Relaxed structures from a DFT study of AlI3 adsorbed on Al-terminated θ-CuAl2(001) precovered with 15.7 Al per nm²

They can include metastable forms and reference structures, such as a clean host or a free molecule. Learned potentials proposed many of the starting structures, and made any amorphous part.

A slab (Al88Cu24I3), relaxed in rev-vdW-DF2 with the first 48 atoms held:
115
Lattice="12.0884 0 0 0 12.0884 0 0 0 27.5" pbc="T T F"
Al 3.979 0.957 6
Al 10.023 0.957 6
Al 0.957 2.065 6
Al 7.001 2.065 6
Al 5.088 3.979 6
Al 11.132 3.979 6
Al 2.065 5.088 6
Al 8.11 5.088 6
Al 3.979 7.001 6
Al 10.023 7.001 6
Al 0.957 8.11 6
Al 7.001 8.11 6
Al 5.088 10.023 6
Al 11.132 10.023 6
Al 2.065 11.132 6
Al 8.11 11.132 6
Cu 0 0 7.218
Cu 6.044 0 7.218
Cu 3.022 3.022 7.218
Cu 9.066 3.022 7.218
Cu 0 6.044 7.218
Cu 6.044 6.044 7.218
Cu 3.022 9.066 7.218
Cu 9.066 9.066 7.218
Al 2.065 0.957 8.435
Al 8.11 0.957 8.435
Al 5.088 2.065 8.435
Al 11.132 2.065 8.435
Al 0.957 3.979 8.435
Al 7.001 3.979 8.435
Al 3.979 5.088 8.435
Al 10.023 5.088 8.435
Al 2.065 7.001 8.435
Al 8.11 7.001 8.435
Al 5.088 8.11 8.435
Al 11.132 8.11 8.435
Al 0.957 10.023 8.435
Al 7.001 10.023 8.435
Al 3.979 11.132 8.435
Al 10.023 11.132 8.435
Cu 0 0 9.653
Cu 6.044 0 9.653
Cu 3.022 3.022 9.653
Cu 9.066 3.022 9.653
Cu 0 6.044 9.653
Cu 6.044 6.044 9.653
Cu 3.022 9.066 9.653
Cu 9.066 9.066 9.653
Al 3.99 0.938 10.799
Al 10.005 0.937 10.84
Al 7.066 2.024 10.843
Al 0.956 2.074 10.829
Al 5.102 3.983 10.809
Al 11.151 3.967 10.812
Al 2.091 5.113 10.81
Al 8.114 5.11 10.759
Al 9.997 7.02 10.786
Al 0.954 8.119 10.809
Al 6.981 8.128 10.841
Al 5.101 10.004 10.84
Al 11.077 10.078 10.848
Al 2.084 11.143 10.772
Al 3.981 7.017 10.872
Al 8.1 11.13 10.899
Cu 12.086 0.028 12.108
Cu 3.047 3.007 12.123
Cu 9.119 3.028 12.128
Cu 5.996 6.07 12.123
Cu 12.065 6.061 12.118
Cu 3.018 9.037 12.116
Cu 9.027 9.113 12.153
Cu 6.078 12.074 12.151
Al 5.211 2.142 12.976
Al 7.062 3.998 13.036
Al 9.899 5.214 13.012
Al 11.157 8.176 13.013
Al 0.917 10.042 13.004
Al 2.12 0.902 13.096
Al 0.982 4.028 13.127
Al 4.028 11.046 13.148
Al 11.169 2.076 13.191
Al 3.917 5.084 13.215
Al 2.041 6.974 13.231
Al 7.972 7.101 13.215
Al 8.148 0.989 13.315
Al 10.026 11.217 13.306
Al 5.041 8.099 13.421
Al 6.985 10.034 13.406
Al 5.856 0.21 14.808
Al 3.34 2.683 14.838
Al 9.125 3.231 14.817
Al 6.074 5.787 14.768
Al 11.786 6.164 14.799
Al 9.248 8.94 14.791
Al 2.719 9.153 14.776
Al 0.206 12.038 14.828
Al 0.627 2.708 15.367
Al 6.221 2.997 15.399
Al 2.127 5.095 15.398
Al 11.99 9.208 15.393
Al 9.049 5.976 15.5
Al 3.018 11.976 15.528
Al 5.024 9.896 15.807
Al 7.085 7.868 16.088
Al 8.008 1.154 16.178
Al 4.225 7.241 16.161
Al 7.572 10.575 16.169
Al 10.21 11.077 16.214
Al 10.633 1.629 16.54
Al 1.494 7.425 16.517
Al 4.416 4.522 16.646
Al 1.074 4.138 17.735
I 3.309 3.24 18.989
I 0.619 6.549 19.013
I 11.176 2.787 19.072

A slab (Al88Cu24I3), relaxed in rev-vdW-DF2 with the first 48 atoms held:
115
Lattice="12.0884 0 0 0 12.0884 0 0 0 27.5" pbc="T T F"
Al 3.979 0.957 6
Al 10.023 0.957 6
Al 0.957 2.065 6
Al 7.001 2.065 6
Al 5.088 3.979 6
Al 11.132 3.979 6
Al 2.065 5.088 6
Al 8.11 5.088 6
Al 3.979 7.001 6
Al 10.023 7.001 6
Al 0.957 8.11 6
Al 7.001 8.11 6
Al 5.088 10.023 6
Al 11.132 10.023 6
Al 2.065 11.132 6
Al 8.11 11.132 6
Cu 0 0 7.218
Cu 6.044 0 7.218
Cu 3.022 3.022 7.218
Cu 9.066 3.022 7.218
Cu 0 6.044 7.218
Cu 6.044 6.044 7.218
Cu 3.022 9.066 7.218
Cu 9.066 9.066 7.218
Al 2.065 0.957 8.435
Al 8.11 0.957 8.435
Al 5.088 2.065 8.435
Al 11.132 2.065 8.435
Al 0.957 3.979 8.435
Al 7.001 3.979 8.435
Al 3.979 5.088 8.435
Al 10.023 5.088 8.435
Al 2.065 7.001 8.435
Al 8.11 7.001 8.435
Al 5.088 8.11 8.435
Al 11.132 8.11 8.435
Al 0.957 10.023 8.435
Al 7.001 10.023 8.435
Al 3.979 11.132 8.435
Al 10.023 11.132 8.435
Cu 0 0 9.653
Cu 6.044 0 9.653
Cu 3.022 3.022 9.653
Cu 9.066 3.022 9.653
Cu 0 6.044 9.653
Cu 6.044 6.044 9.653
Cu 3.022 9.066 9.653
Cu 9.066 9.066 9.653
Al 9.99 0.924 10.813
Al 3.956 0.96 10.779
Al 0.954 2.068 10.828
Al 7.002 2.062 10.807
Al 11.162 3.943 10.796
Al 5.04 4.038 10.835
Al 8.109 5.096 10.768
Al 10.017 6.987 10.769
Al 1.018 8.07 10.838
Al 6.981 8.134 10.819
Al 5.102 10.014 10.842
Al 11.129 10.024 10.811
Al 2.065 11.139 10.782
Al 2.092 5.105 10.853
Al 3.981 7.018 10.893
Al 8.097 11.12 10.883
Cu 2.989 3.036 12.125
Cu 9.063 2.996 12.105
Cu 0.034 5.998 12.119
Cu 6.018 6.072 12.132
Cu 12.051 12.085 12.081
Cu 6.063 0.01 12.158
Cu 3.033 9.073 12.154
Cu 9.079 9.097 12.156
Al 11.24 8.118 12.95
Al 5.114 2.172 12.958
Al 6.998 3.965 13.004
Al 10.019 5.07 13.048
Al 8.138 6.972 13.041
Al 0.914 10.041 13.032
Al 3.871 11.252 13.025
Al 11.123 2.066 13.13
Al 1.876 1.035 13.223
Al 8.175 0.937 13.299
Al 0.995 4.005 13.313
Al 3.925 5.123 13.308
Al 2.073 6.997 13.341
Al 5.079 8.113 13.331
Al 6.978 9.995 13.299
Al 10.104 11.152 13.352
Al 5.853 0.302 14.735
Al 9.374 8.822 14.746
Al 3.189 2.818 14.801
Al 8.952 3.25 14.832
Al 6.223 5.864 14.765
Al 11.861 6.124 14.79
Al 2.852 9.295 14.797
Al 0.416 11.656 15.193
Al 0.365 2.302 15.448
Al 5.992 3.123 15.374
Al 9.109 5.973 15.42
Al 0.069 8.885 15.377
Al 3.101 0.071 15.5
Al 10.066 0.852 15.48
Al 7.951 10.946 15.675
Al 4.478 7.489 16.011
Al 7.14 8.108 16.005
Al 5.192 10.103 15.959
Al 1.491 4.517 16.171
Al 4.154 4.85 16.288
Al 1.837 7.163 16.314
Al 7.673 1.443 16.513
Al 10.463 10.537 16.62
Al 7.59 10.601 18.201
I 7.891 7.951 18.716
I 4.934 10.891 18.681
I 8.869 11.917 19.965

A slab (Al88Cu24I3), relaxed in rev-vdW-DF2 with the first 48 atoms held:
115
Lattice="12.0884 0 0 0 12.0884 0 0 0 27.5" pbc="T T F"
Al 3.979 0.957 6
Al 10.023 0.957 6
Al 0.957 2.065 6
Al 7.001 2.065 6
Al 5.088 3.979 6
Al 11.132 3.979 6
Al 2.065 5.088 6
Al 8.11 5.088 6
Al 3.979 7.001 6
Al 10.023 7.001 6
Al 0.957 8.11 6
Al 7.001 8.11 6
Al 5.088 10.023 6
Al 11.132 10.023 6
Al 2.065 11.132 6
Al 8.11 11.132 6
Cu 0 0 7.218
Cu 6.044 0 7.218
Cu 3.022 3.022 7.218
Cu 9.066 3.022 7.218
Cu 0 6.044 7.218
Cu 6.044 6.044 7.218
Cu 3.022 9.066 7.218
Cu 9.066 9.066 7.218
Al 2.065 0.957 8.435
Al 8.11 0.957 8.435
Al 5.088 2.065 8.435
Al 11.132 2.065 8.435
Al 0.957 3.979 8.435
Al 7.001 3.979 8.435
Al 3.979 5.088 8.435
Al 10.023 5.088 8.435
Al 2.065 7.001 8.435
Al 8.11 7.001 8.435
Al 5.088 8.11 8.435
Al 11.132 8.11 8.435
Al 0.957 10.023 8.435
Al 7.001 10.023 8.435
Al 3.979 11.132 8.435
Al 10.023 11.132 8.435
Cu 0 0 9.653
Cu 6.044 0 9.653
Cu 3.022 3.022 9.653
Cu 9.066 3.022 9.653
Cu 0 6.044 9.653
Cu 6.044 6.044 9.653
Cu 3.022 9.066 9.653
Cu 9.066 9.066 9.653
Al 8.124 5.118 10.748
Al 3.954 0.949 10.806
Al 9.993 0.928 10.807
Al 0.974 2.064 10.837
Al 7.001 2.086 10.794
Al 11.166 3.945 10.808
Al 5.04 4.055 10.84
Al 10.017 7.006 10.787
Al 0.987 8.093 10.832
Al 5.097 10.02 10.841
Al 11.135 10.027 10.826
Al 2.063 11.132 10.806
Al 2.075 5.084 10.856
Al 3.955 7.012 10.855
Al 7.006 8.132 10.879
Al 8.089 11.123 10.869
Cu 12.081 0.016 12.035
Cu 2.999 2.986 12.141
Cu 9.082 3.008 12.111
Cu 0.026 6.016 12.112
Cu 6.013 6.121 12.127
Cu 2.977 9.087 12.136
Cu 6.048 0.047 12.15
Cu 9.064 9.1 12.182
Al 5.179 2.234 12.945
Al 7.059 4.074 13.042
Al 9.947 5.177 12.975
Al 11.226 8.167 12.988
Al 11.18 2.064 13.094
Al 3.92 11.196 13.084
Al 8.197 0.875 13.173
Al 5.094 8.242 13.212
Al 0.919 10.153 13.185
Al 1.875 0.96 13.298
Al 1.027 3.997 13.31
Al 3.846 5.085 13.259
Al 2.082 7.015 13.269
Al 8.076 7.037 13.331
Al 7.061 10.138 13.33
Al 10.222 11.151 13.332
Al 9.062 3.112 14.725
Al 5.934 5.981 14.664
Al 11.966 6.121 14.717
Al 5.797 0.446 14.82
Al 3.226 2.746 14.83
Al 9.272 8.97 14.789
Al 2.892 9.187 14.807
Al 5.995 3.258 15.348
Al 0.373 2.209 15.446
Al 0.041 8.814 15.442
Al 10.082 0.721 15.47
Al 5.39 9.911 15.458
Al 9.5 5.594 15.557
Al 0.487 11.559 15.579
Al 3.172 12.004 15.575
Al 7.855 11.093 15.825
Al 1.465 4.454 16.127
Al 1.978 7.093 16.213
Al 7.648 7.267 16.151
Al 4.084 4.928 16.295
Al 7.692 1.587 16.509
Al 4.68 7.605 16.563
Al 10.407 10.439 16.754
Al 7.228 9.308 17.649
I 7.797 1.894 19.031
I 9.583 9.574 19.204
I 5.301 8.823 19.378

A slab (Al88Cu24I3), relaxed in rev-vdW-DF2 with the first 48 atoms held:
115
Lattice="12.0884 0 0 0 12.0884 0 0 0 27.5" pbc="T T F"
Al 3.979 0.957 6
Al 10.023 0.957 6
Al 0.957 2.065 6
Al 7.001 2.065 6
Al 5.088 3.979 6
Al 11.132 3.979 6
Al 2.065 5.088 6
Al 8.11 5.088 6
Al 3.979 7.001 6
Al 10.023 7.001 6
Al 0.957 8.11 6
Al 7.001 8.11 6
Al 5.088 10.023 6
Al 11.132 10.023 6
Al 2.065 11.132 6
Al 8.11 11.132 6
Cu 0 0 7.218
Cu 6.044 0 7.218
Cu 3.022 3.022 7.218
Cu 9.066 3.022 7.218
Cu 0 6.044 7.218
Cu 6.044 6.044 7.218
Cu 3.022 9.066 7.218
Cu 9.066 9.066 7.218
Al 2.065 0.957 8.435
Al 8.11 0.957 8.435
Al 5.088 2.065 8.435
Al 11.132 2.065 8.435
Al 0.957 3.979 8.435
Al 7.001 3.979 8.435
Al 3.979 5.088 8.435
Al 10.023 5.088 8.435
Al 2.065 7.001 8.435
Al 8.11 7.001 8.435
Al 5.088 8.11 8.435
Al 11.132 8.11 8.435
Al 0.957 10.023 8.435
Al 7.001 10.023 8.435
Al 3.979 11.132 8.435
Al 10.023 11.132 8.435
Cu 0 0 9.653
Cu 6.044 0 9.653
Cu 3.022 3.022 9.653
Cu 9.066 3.022 9.653
Cu 0 6.044 9.653
Cu 6.044 6.044 9.653
Cu 3.022 9.066 9.653
Cu 9.066 9.066 9.653
Al 3.954 0.942 10.784
Al 9.99 0.917 10.797
Al 0.971 2.052 10.848
Al 6.991 2.072 10.794
Al 11.178 3.927 10.775
Al 5.033 4.042 10.845
Al 8.118 5.104 10.759
Al 10.02 6.991 10.765
Al 0.993 8.088 10.839
Al 6.969 8.152 10.812
Al 11.114 10.027 10.828
Al 2.069 11.133 10.805
Al 2.097 5.097 10.85
Al 3.973 7.019 10.894
Al 5.092 10.023 10.855
Al 8.093 11.113 10.881
Cu 6.071 0.013 12.125
Cu 2.999 3.007 12.128
Cu 9.056 2.989 12.093
Cu 0.037 5.999 12.111
Cu 6.013 6.101 12.146
Cu 12.06 12.083 12.069
Cu 3.014 9.081 12.151
Cu 9.048 9.11 12.195
Al 5.113 2.141 12.973
Al 6.973 3.979 12.984
Al 10.058 5.032 13.031
Al 8.152 6.959 13.007
Al 11.201 8.12 12.965
Al 11.129 2.04 13.115
Al 0.89 10.058 13.071
Al 3.954 11.202 13.096
Al 8.244 0.854 13.188
Al 1.901 0.965 13.261
Al 0.991 3.958 13.281
Al 3.928 5.098 13.316
Al 2.095 6.991 13.286
Al 5.066 8.162 13.342
Al 7.016 10.094 13.397
Al 10.202 11.097 13.434
Al 5.986 0.345 14.745
Al 8.976 3.186 14.707
Al 11.914 6.081 14.724
Al 3.169 2.81 14.803
Al 6.212 5.929 14.767
Al 9.253 8.854 14.797
Al 2.792 9.275 14.805
Al 5.982 3.157 15.347
Al 9.12 5.967 15.3
Al 0.384 2.252 15.424
Al 0.014 8.827 15.388
Al 0.553 11.595 15.388
Al 10.095 0.83 15.451
Al 3.244 0.047 15.566
Al 5.218 10.069 15.666
Al 4.461 7.508 16.059
Al 7.825 10.921 16.112
Al 1.43 4.471 16.241
Al 1.838 7.112 16.25
Al 7.088 8.167 16.241
Al 4.106 4.867 16.263
Al 7.749 1.56 16.513
Al 10.454 10.529 16.59
Al 9.221 5.467 17.815
I 8.173 3.241 18.866
I 7.696 7.443 18.87
I 11.523 5.658 18.957

A slab (Al88Cu24I3), relaxed in rev-vdW-DF2 with the first 48 atoms held:
115
Lattice="12.0884 0 0 0 12.0884 0 0 0 27.5" pbc="T T F"
Al 3.979 0.957 6
Al 10.023 0.957 6
Al 0.957 2.065 6
Al 7.001 2.065 6
Al 5.088 3.979 6
Al 11.132 3.979 6
Al 2.065 5.088 6
Al 8.11 5.088 6
Al 3.979 7.001 6
Al 10.023 7.001 6
Al 0.957 8.11 6
Al 7.001 8.11 6
Al 5.088 10.023 6
Al 11.132 10.023 6
Al 2.065 11.132 6
Al 8.11 11.132 6
Cu 0 0 7.218
Cu 6.044 0 7.218
Cu 3.022 3.022 7.218
Cu 9.066 3.022 7.218
Cu 0 6.044 7.218
Cu 6.044 6.044 7.218
Cu 3.022 9.066 7.218
Cu 9.066 9.066 7.218
Al 2.065 0.957 8.435
Al 8.11 0.957 8.435
Al 5.088 2.065 8.435
Al 11.132 2.065 8.435
Al 0.957 3.979 8.435
Al 7.001 3.979 8.435
Al 3.979 5.088 8.435
Al 10.023 5.088 8.435
Al 2.065 7.001 8.435
Al 8.11 7.001 8.435
Al 5.088 8.11 8.435
Al 11.132 8.11 8.435
Al 0.957 10.023 8.435
Al 7.001 10.023 8.435
Al 3.979 11.132 8.435
Al 10.023 11.132 8.435
Cu 0 0 9.653
Cu 6.044 0 9.653
Cu 3.022 3.022 9.653
Cu 9.066 3.022 9.653
Cu 0 6.044 9.653
Cu 6.044 6.044 9.653
Cu 3.022 9.066 9.653
Cu 9.066 9.066 9.653
Al 3.965 0.938 10.775
Al 0.923 2.08 10.838
Al 7.012 2.067 10.798
Al 5.054 4.01 10.808
Al 11.145 3.964 10.814
Al 8.112 5.108 10.765
Al 10.005 6.996 10.786
Al 0.982 8.087 10.838
Al 6.995 8.117 10.845
Al 5.115 10.003 10.798
Al 11.125 10.049 10.833
Al 2.078 11.119 10.783
Al 8.149 11.169 10.817
Al 10.055 0.98 10.893
Al 2.034 5.08 10.87
Al 3.955 6.985 10.852
Cu 6.078 0.039 12.108
Cu 2.953 3.031 12.128
Cu 9.09 3.005 12.113
Cu 12.076 6.037 12.128
Cu 6.006 6.072 12.146
Cu 3.044 9.024 12.139
Cu 9.074 9.082 12.126
Cu 12.083 0.031 12.186
Al 2.19 0.842 13.022
Al 5.075 2.152 12.967
Al 6.994 3.962 12.983
Al 9.932 5.136 13.016
Al 11.179 8.166 13.002
Al 0.966 9.991 13.038
Al 3.842 5.141 13.131
Al 7.023 10.028 13.124
Al 4.102 11.036 13.126
Al 8.152 0.949 13.206
Al 8.052 7.055 13.217
Al 0.875 3.982 13.292
Al 5.069 8.108 13.34
Al 10.051 11.142 13.327
Al 11.098 2.067 13.423
Al 2.024 7.019 13.352
Al 5.807 0.361 14.803
Al 3.032 2.822 14.77
Al 8.915 3.201 14.794
Al 6.085 5.841 14.751
Al 11.77 6.185 14.776
Al 9.29 8.898 14.839
Al 0.236 11.933 14.815
Al 2.897 9.293 14.893
Al 5.897 3.165 15.308
Al 0.102 8.939 15.415
Al 5.681 9.873 15.432
Al 8.198 11.327 15.392
Al 3.036 12.01 15.445
Al 9.106 5.819 15.489
Al 1.214 4.446 16.011
Al 10.248 1.253 16.117
Al 3.827 5.062 16.098
Al 1.893 7.098 16.193
Al 4.608 7.616 16.196
Al 7.373 7.696 16.23
Al 0.686 1.951 16.522
Al 10.541 10.678 16.492
Al 7.575 1.542 16.604
Al 4.279 1.737 17.129
I 4.468 4.307 18.607
I 6.157 0.57 18.833
I 1.94 1.058 18.755
